Relaxed structures from a DFT study of one Ni atom on free-standing monolayer 1T-TiS2 with two S vacancies, one in each face and as close as they can be

They can include metastable forms and reference structures, such as a clean host or a free molecule. Learned potentials proposed many of the starting structures, and made any amorphous part.

A slab (NiS30Ti16, net moment 2 μB), relaxed in r2SCAN+rVV10:
47
Lattice="13.645 0 0 -6.8225 11.8169 0 0 0 17" pbc="T T F"
S 4.39 2.522 6.798
S 7.733 8.223 6.82
S 7.697 2.457 6.937
S 10.988 2.55 6.859
S -0.88 5.419 6.921
S 2.566 5.409 6.855
S 5.995 5.411 6.881
S 9.363 5.373 6.895
S -2.554 8.361 6.906
S 0.829 8.377 6.881
S 4.235 8.417 6.919
S -0.864 11.356 6.883
S 0.81 2.34 7.01
S 2.578 11.322 6.958
S -4.439 11.357 7.049
Ti 2.843 1.653 8.141
Ti -1.06 1.894 8.277
Ti 0.897 4.501 8.275
Ti 4.341 4.519 8.33
Ti 9.461 7.236 8.34
Ti 2.492 7.312 8.276
Ti 5.95 7.325 8.3
Ti -0.861 7.391 8.271
Ti -5.711 9.89 8.286
Ti -2.501 10.349 8.31
Ti 0.734 10.324 8.293
Ti 6.063 1.5 8.365
Ti 9.334 1.455 8.395
Ti 7.694 4.424 8.36
Ti -2.616 4.537 8.397
Ti 3.958 10.159 8.444
S 6.031 9.527 9.522
S 11.312 0.435 9.618
S 4.212 0.533 9.689
S 2.569 3.407 9.668
S 0.845 6.401 9.723
S 4.244 6.424 9.733
S 7.642 6.416 9.737
S -0.875 9.346 9.744
S 7.664 0.466 9.786
S 5.936 3.454 9.751
S -0.808 3.559 9.842
S -2.517 6.429 9.814
S -4.187 9.268 9.791
S 2.442 9.285 9.816
S 9.235 3.51 9.86
Ni 11.001 2.481 10.202

A slab (NiS30Ti16, net moment 2 μB), relaxed in r2SCAN+rVV10:
47
Lattice="13.645 0 0 -6.8225 11.8169 0 0 0 17" pbc="T T F"
S 10.989 2.545 6.825
S 9.328 5.389 6.83
S 7.696 8.248 6.831
S 4.35 2.513 6.883
S 7.67 2.458 6.938
S -0.834 5.427 6.876
S 2.61 5.389 6.919
S 5.965 5.416 6.94
S -2.542 8.385 6.877
S 0.859 8.375 6.886
S -0.854 11.386 6.918
S 4.254 8.414 6.959
S 2.591 11.295 6.955
S 0.804 2.301 7.082
S -4.433 11.365 7.084
Ti 2.813 1.627 8.242
Ti 9.329 1.479 8.339
Ti -1.109 1.927 8.311
Ti 0.862 4.498 8.293
Ti 10.986 4.561 8.293
Ti 9.44 7.239 8.297
Ti 2.487 7.308 8.303
Ti 5.943 7.339 8.347
Ti -0.862 7.384 8.254
Ti -5.712 9.897 8.317
Ti -2.498 10.319 8.295
Ti 0.748 10.322 8.302
Ti 6.063 1.48 8.426
Ti 7.658 4.423 8.353
Ti 4.311 4.513 8.424
Ti 3.977 10.176 8.475
S 11.27 0.475 9.575
S 6.042 9.527 9.578
S 9.399 3.453 9.733
S -2.527 6.421 9.749
S 0.815 6.414 9.733
S 7.69 6.414 9.737
S -0.862 9.323 9.734
S 4.204 0.413 9.804
S 7.701 0.467 9.794
S 2.457 3.439 9.804
S -0.911 3.588 9.782
S 4.248 6.438 9.796
S -4.172 9.239 9.785
S 2.451 9.295 9.835
S 6.101 3.524 9.868
Ni 4.325 2.499 10.175

A slab (NiS30Ti16, net moment 2 μB), relaxed in r2SCAN+rVV10:
47
Lattice="13.645 0 0 -6.8225 11.8169 0 0 0 17" pbc="T T F"
S -2.507 8.349 6.837
S 7.713 8.411 6.845
S -0.793 11.38 6.832
S 4.243 2.504 6.923
S 7.714 2.521 6.889
S 9.423 5.391 6.88
S 5.959 5.476 6.9
S 0.863 8.394 6.927
S -4.209 11.388 6.894
S 2.505 5.409 7.029
S 4.249 8.493 6.985
S 2.637 11.337 7.031
S 11.228 2.397 7.145
S -0.751 5.349 7.083
Ti -2.456 10.332 8.207
Ti 6.064 1.548 8.292
Ti 7.663 4.481 8.324
Ti -4.229 7.337 8.28
Ti 5.968 7.425 8.305
Ti -0.88 7.481 8.298
Ti -5.672 10.155 8.32
Ti 0.755 10.37 8.292
Ti 2.839 1.423 8.421
Ti 9.234 1.49 8.409
Ti 4.286 4.488 8.353
Ti -2.639 4.581 8.405
Ti 2.581 7.433 8.365
Ti 0.905 4.777 8.64
Ti 3.979 10.219 8.608
Ti 12.242 1.755 9.043
S 0.586 0.607 9.132
S 6.047 9.522 9.589
S 6.021 3.486 9.73
S 7.684 6.463 9.708
S -4.155 9.355 9.741
S -0.856 9.377 9.737
S 4.337 0.465 9.77
S 7.58 0.5 9.787
Ni 0.901 2.561 9.85
S 2.743 3.499 9.843
S 9.335 3.523 9.784
S -2.571 6.501 9.779
S 4.336 6.478 9.761
S 0.85 6.59 9.927
S 2.405 9.324 9.905
S 10.796 0.403 10.079
S -0.908 3.679 10.168

A slab (NiS30Ti16, net moment 2 μB), relaxed in r2SCAN+rVV10:
47
Lattice="13.645 0 0 -6.8225 11.8169 0 0 0 17" pbc="T T F"
S 7.671 2.541 6.623
S 11.085 2.505 6.584
S 9.347 5.444 6.623
S -2.549 8.368 6.601
S -0.809 11.382 6.601
S 4.233 2.48 6.69
S -0.77 5.397 6.739
S 5.929 5.482 6.689
S 0.864 8.406 6.672
S 7.68 8.452 6.689
S 2.653 11.326 6.739
S -4.276 11.374 6.724
S 2.51 5.428 6.753
S 4.266 8.47 6.753
Ti -0.895 7.496 8.034
Ti -2.449 10.319 8
Ti 0.773 10.386 8.034
Ti 6.071 1.544 8.054
Ti 9.285 1.533 8.053
Ti 4.27 4.485 8.12
Ti 7.658 4.484 8.096
Ti -2.618 4.551 8.053
Ti 9.41 7.329 8.054
Ti 2.559 7.428 8.116
Ti 5.963 7.417 8.12
Ti 2.887 1.384 8.226
Ti 12.461 1.712 8.212
Ti -5.688 10.166 8.226
Ti 0.872 4.795 8.329
Ti 3.995 10.204 8.329
S 0.721 0.611 9.081
S 2.489 3.411 9.428
S 6.002 9.497 9.428
S 7.662 0.533 9.497
S 5.976 3.483 9.5
S 9.361 3.501 9.475
S 4.283 6.432 9.543
S 7.684 6.441 9.5
S -2.563 6.456 9.497
S -0.828 9.383 9.496
S 4.396 0.455 9.569
S 11.013 0.535 9.586
S -0.89 3.553 9.586
S -4.129 9.323 9.569
S 0.821 6.581 9.653
S 2.423 9.357 9.653
Ni -0.811 1.495 10.416

A slab (NiS30Ti16, net moment 2 μB), relaxed in r2SCAN+rVV10:
47
Lattice="13.645 0 0 -6.8225 11.8169 0 0 0 17" pbc="T T F"
S 4.285 2.473 6.845
S -2.54 8.355 6.833
S -0.771 11.355 6.838
S 7.755 2.502 6.88
S 9.386 5.417 6.889
S 5.949 5.459 6.901
S 0.874 8.413 6.927
S 7.665 8.431 6.922
S -4.254 11.31 6.894
S -0.788 5.406 7.031
S 2.482 5.432 6.985
S 4.281 8.484 7.029
S 11.25 2.436 7.144
S 2.704 11.334 7.083
Ti -2.463 10.319 8.207
Ti 2.904 1.376 8.321
Ti 6.066 1.536 8.281
Ti 4.266 4.478 8.305
Ti 7.663 4.481 8.324
Ti 9.403 7.333 8.292
Ti -0.891 7.519 8.292
Ti 0.793 10.379 8.298
Ti 9.248 1.536 8.406
Ti -2.606 4.616 8.409
Ti 2.565 7.407 8.365
Ti 5.968 7.402 8.354
Ti -5.746 10.188 8.42
Ti 0.852 4.803 8.607
Ti 4.028 10.186 8.64
Ti 12.313 1.878 9.042
S 0.658 0.731 9.129
S 2.49 3.36 9.589
S 4.355 0.463 9.741
S 5.957 3.472 9.708
S 7.703 6.401 9.731
S -0.836 9.411 9.737
S 7.619 0.517 9.78
S 9.329 3.512 9.784
S 4.27 6.364 9.761
S -2.576 6.544 9.787
S 6.053 9.234 9.843
S -4.168 9.37 9.77
Ni 5.946 11.298 9.847
S 0.84 6.613 9.905
S 2.43 9.326 9.927
S -0.883 3.807 10.078
S 10.895 0.487 10.167

A slab (NiS30Ti16, net moment 2 μB), relaxed in r2SCAN+rVV10:
47
Lattice="13.645 0 0 -6.8225 11.8169 0 0 0 17" pbc="T T F"
S -4.078 11.329 6.832
S 7.701 8.011 6.92
S 4.388 2.492 7.073
S 5.978 5.204 7.094
Ni 0.871 0.52 7.15
S 10.983 2.448 7.229
S 0.764 2.584 7.157
S 9.392 5.274 7.212
S 2.546 5.453 7.239
S -2.512 8.307 7.216
S -0.803 11.3 7.222
S 7.653 2.407 7.263
S -0.886 5.417 7.27
S 0.859 8.346 7.293
S 2.46 11.355 7.258
S 4.328 8.458 7.411
S 6.158 11.089 7.87
Ti -5.497 9.939 7.958
Ti 2.79 1.632 8.36
Ti 5.965 7.014 8.391
Ti 12.56 1.63 8.579
Ti 0.848 4.413 8.647
Ti 4.252 4.412 8.634
Ti 9.423 7.203 8.59
Ti -2.432 10.283 8.596
Ti 6.024 1.44 8.703
Ti 7.708 4.3 8.708
Ti -2.587 4.487 8.706
Ti -0.846 7.337 8.677
Ti 2.549 7.339 8.695
Ti 0.75 10.283 8.721
Ti 3.912 10.441 8.678
Ti 9.28 1.499 8.792
S 4.112 0.484 9.918
S -4.435 9.382 9.856
S 2.537 3.333 9.972
S 4.335 6.385 10.014
S 7.604 6.412 9.968
S 11.072 0.507 10.105
S -0.849 3.387 10.078
S 5.943 3.405 10.073
S -2.57 6.398 10.111
S 0.868 6.358 10.1
S -0.939 9.315 10.12
S 7.588 0.463 10.163
S 9.356 3.462 10.168
S 2.533 9.344 10.155

A slab (NiS30Ti16, net moment 2 μB), relaxed in r2SCAN+rVV10:
47
Lattice="13.645 0 0 -6.8225 11.8169 0 0 0 17" pbc="T T F"
Ni 11.136 0.421 6.86
S 7.678 8.111 6.883
S -4.073 11.387 6.879
S 4.412 2.49 7.058
S 5.981 5.208 7.058
S 7.69 2.409 7.209
S 11.034 2.527 7.174
S 9.397 5.318 7.178
S 2.523 5.394 7.233
S -2.507 8.298 7.156
S -0.797 11.294 7.178
S 2.439 11.272 7.174
S -0.844 5.371 7.262
S 0.859 8.32 7.262
S 0.793 2.332 7.363
S 4.309 8.423 7.364
S 6.05 11.236 7.711
Ti -5.596 10.084 7.879
Ti 2.837 1.606 8.352
Ti 5.96 7.014 8.352
Ti 9.404 7.263 8.516
Ti -2.479 10.316 8.517
Ti 4.261 4.39 8.622
Ti -0.865 7.351 8.623
Ti 6.063 1.431 8.663
Ti 9.325 1.465 8.702
Ti 12.554 1.658 8.658
Ti 7.724 4.307 8.663
Ti 0.857 4.413 8.677
Ti -2.592 4.491 8.703
Ti 2.54 7.327 8.677
Ti 0.748 10.275 8.702
Ti 3.952 10.392 8.659
S -4.521 9.461 9.757
S 4.163 0.465 9.914
S 7.611 6.437 9.914
S 2.58 3.32 9.98
S 5.983 3.396 10.038
S 4.347 6.38 9.981
S 7.625 0.445 10.113
S 11.07 0.459 10.14
S -0.877 3.447 10.127
S 9.359 3.449 10.113
S -2.613 6.44 10.056
S 0.854 6.357 10.085
S -0.951 9.318 10.056
S 2.509 9.311 10.127

A slab (NiS30Ti16), relaxed in r2SCAN+rVV10:
47
Lattice="13.645 0 0 -6.8225 11.8169 0 0 0 17" pbc="T T F"
S 4.358 2.519 6.981
S 11.007 2.473 7.049
S -0.868 5.417 7.047
S 9.342 5.393 7.046
S -2.563 8.36 7.049
S 0.808 2.382 7.114
S 7.681 2.458 7.091
S 2.574 5.432 7.06
S 5.967 5.427 7.097
S 7.645 8.298 7.054
S 0.849 8.371 7.062
S -4.358 11.33 7.114
S -0.832 11.335 7.056
S 4.258 8.446 7.179
S 2.619 11.289 7.173
Ti 2.794 1.61 8.28
Ti 0.846 4.46 8.429
Ti -0.872 7.381 8.444
Ti -2.53 10.328 8.44
Ti 6.078 1.479 8.525
Ti 9.4 1.496 8.543
Ti -0.98 1.751 8.465
Ti 7.676 4.43 8.523
Ti 4.319 4.523 8.531
Ti 11.019 4.526 8.489
Ti 2.496 7.334 8.467
Ti 9.43 7.285 8.493
Ti 6 7.396 8.549
Ti -5.787 10.095 8.471
Ti 0.771 10.325 8.476
Ti 4.041 10.22 8.697
Ni 6.097 11.405 9.557
S 4.2 0.528 9.819
S 2.552 3.377 9.814
S 7.635 0.473 9.935
S 5.969 3.448 9.915
S -0.833 3.485 9.924
S 9.371 3.478 9.93
S -2.528 6.419 9.934
S 0.832 6.376 9.885
S 4.223 6.382 9.93
S 7.694 6.383 9.931
S -0.886 9.348 9.892
S -4.221 9.352 9.931
S 11.068 0.574 9.964
S 2.456 9.296 10.019
S 6.028 9.308 9.958

A slab (NiS30Ti16, net moment 2 μB), relaxed in r2SCAN+rVV10:
47
Lattice="13.645 0 0 -6.8225 11.8169 0 0 0 17" pbc="T T F"
S 7.721 8.241 6.841
S 4.353 2.53 6.88
S 7.684 2.478 6.931
S 11.022 2.543 6.934
S 5.976 5.429 6.931
S 9.356 5.384 6.889
S -2.53 8.353 6.923
S 0.847 8.352 6.928
S -0.855 11.348 6.903
S -0.839 5.389 6.98
S 2.568 5.383 6.952
S 4.238 8.405 6.971
S 2.584 11.296 6.967
S -4.389 11.359 7.058
S 0.773 2.291 7.165
Ti 2.829 1.617 8.241
Ti 2.504 7.316 8.34
Ti 5.938 7.339 8.346
Ti 9.456 7.251 8.339
Ti -0.869 7.392 8.314
Ti -5.692 9.916 8.294
Ti 0.743 10.315 8.324
Ti -2.49 10.35 8.34
Ti 6.087 1.481 8.373
Ti 9.318 1.463 8.369
Ti 7.667 4.427 8.396
Ti 0.877 4.514 8.372
Ti 4.332 4.49 8.393
Ti 10.977 4.546 8.373
Ti 12.532 1.879 8.459
Ti 3.961 10.186 8.49
S 6.055 9.562 9.545
S 11.198 0.443 9.664
S 4.25 0.5 9.745
S 7.67 0.457 9.796
S 6.009 3.44 9.787
S 9.331 3.449 9.787
S -2.545 6.437 9.813
S 0.837 6.398 9.797
S 4.272 6.442 9.789
S 7.663 6.407 9.758
S -4.186 9.267 9.803
S -0.866 9.332 9.776
S 2.754 3.405 9.857
S 2.449 9.293 9.86
S -1.068 3.558 10.002
Ni 0.828 2.772 10.159

A slab (NiS30Ti16, net moment 2 μB), relaxed in r2SCAN+rVV10:
47
Lattice="13.645 0 0 -6.8225 11.8169 0 0 0 17" pbc="T T F"
S 4.313 2.488 6.711
S 5.962 5.478 6.733
S -2.495 8.334 6.697
S 7.727 8.403 6.71
S -4.175 11.331 6.713
S -0.739 11.375 6.697
S 7.779 2.51 6.768
S 2.487 5.436 6.843
S 9.441 5.389 6.768
S 0.876 8.415 6.791
S 4.261 8.509 6.843
S 11.247 2.427 6.936
S -0.787 5.374 6.916
S 2.678 11.375 6.917
Ti 6.102 1.554 8.148
Ti -4.214 7.32 8.148
Ti -2.411 10.313 8.06
Ti 2.927 1.374 8.196
Ti 4.304 4.482 8.156
Ti 7.698 4.476 8.153
Ti 2.588 7.426 8.207
Ti 5.997 7.413 8.156
Ti -0.866 7.491 8.164
Ti -5.645 10.159 8.196
Ti 0.805 10.386 8.164
Ti 9.321 1.523 8.338
Ti -2.578 4.548 8.337
Ti 0.891 4.795 8.453
Ti 4.018 10.212 8.452
Ti 12.5 1.703 8.672
S 0.798 0.582 9.036
S 2.52 3.372 9.448
S 6.066 9.513 9.448
S 4.39 0.457 9.601
S 5.946 3.492 9.565
S 4.322 6.426 9.591
S 7.675 6.486 9.565
S -4.12 9.351 9.602
S -0.814 9.391 9.602
S 7.643 0.518 9.665
S 9.187 3.617 9.738
S -2.547 6.503 9.665
S 0.869 6.587 9.768
S 2.455 9.335 9.768
S 11.015 0.48 9.905
S -0.828 3.601 9.904
Ni 10.91 2.621 10.303
